Relaxed crystal structures

BaH(BH4) (Pmmn), relaxed in r2SCAN:
{"group": "Pmmn", "origin": 2, "cell": {"a": 4.598, "b": 4.706, "c": 7.177}, "sites": [["Ba", "2a", 0.25, 0.25, 0.1951], ["B", "2a", 0.25, 0.25, 0.6637], ["H", "2b", 0.25, 0.75, 0.0248], ["H", "4e", 0.25, 0.0407, 0.764], ["H", "4f", 0.03, 0.25, 0.5686]]}

MgH(BH4) (I212121), relaxed in r2SCAN:
{"group": "I2_12_12_1", "cell": {"a": 5.68, "b": 7.893, "c": 9.784}, "sites": [["Mg", "4c", 0, 0.25, 0.1078], ["B", "4a", -0.0132, 0, 0.25], ["H", "4b", 0.25, 0.2845, 0], ["H", "8d", 0.1159, 0.0135, 0.1505], ["H", "8d", 0.8589, 0.121, 0.2716]]}

BeH(BH4) (C2), relaxed in r2SCAN:
{"group": "C2", "cell": {"a": 10.665, "b": 4.351, "c": 6.647, "beta": 128.36}, "sites": [["Be", "4c", 0.1431, 0, 0.3937], ["B", "2a", 0, 0.0583, 0], ["B", "2b", 0, 0.9268, 0.5], ["H", "4c", 0.0289, 0.766, 0.6724], ["H", "4c", 0.0341, 0.2183, 0.8918], ["H", "4c", 0.1127, 0.8811, 0.1389], ["H", "4c", 0.1138, 0.1027, 0.593], ["H", "4c", 0.2409, 0.2647, 0.4604]]}

MgH(BH4) (I212121), relaxed in r2SCAN:
{"group": "I2_12_12_1", "cell": {"a": 3.864, "b": 8.058, "c": 10.066}, "sites": [["Mg", "4c", 0, 0.25, 0.1186], ["B", "4a", -0.0418, 0, 0.25], ["H", "4c", 0, 0.25, 0.9288], ["H", "8d", 0.1476, 0.0145, 0.1535], ["H", "8d", 0.7714, 0.1183, 0.2724]]}

CaH(BH4) (R3), relaxed in r2SCAN:
{"group": "R3", "cell": {"a": 4.071, "c": 13.429}, "sites": [["Ca", "3a", 0, 0, 0], ["B", "3a", 0, 0, 0.7957], ["H", "3a", 0, 0, 0.3166], ["H", "3a", 0, 0, 0.7049], ["H", "9b", 0.2429, -0.0652, 0.8259]]}

MgH(BH4) (F222), relaxed in r2SCAN:
{"group": "F222", "cell": {"a": 9.354, "b": 7.58, "c": 11.203}, "sites": [["Mg", "8g", 0, 0, 0.1222], ["B", "8j", -0.0267, 0.25, 0.25], ["H", "8e", 0.136, 0, 0], ["H", "16k", 0.0512, 0.2509, 0.1623], ["H", "16k", 0.895, 0.1221, 0.2593]]}

MgH(BH4) (P21), relaxed in r2SCAN:
{"group": "P2_1", "cell": {"a": 5.742, "b": 3.582, "c": 6.529, "beta": 109.45}, "sites": [["Mg", "2a", 0.2232, 0.25, 0.0338], ["B", "2a", 0.6642, 0.3126, 0.2729], ["H", "2a", 0.8738, 0.2389, 0.8796], ["H", "2a", 0.5658, 0.529, 0.1214], ["H", "2a", 0.5015, 0.1182, 0.3001], ["H", "2a", 0.8114, 0.1126, 0.2272], ["H", "2a", 0.7643, 0.4921, 0.4322]]}
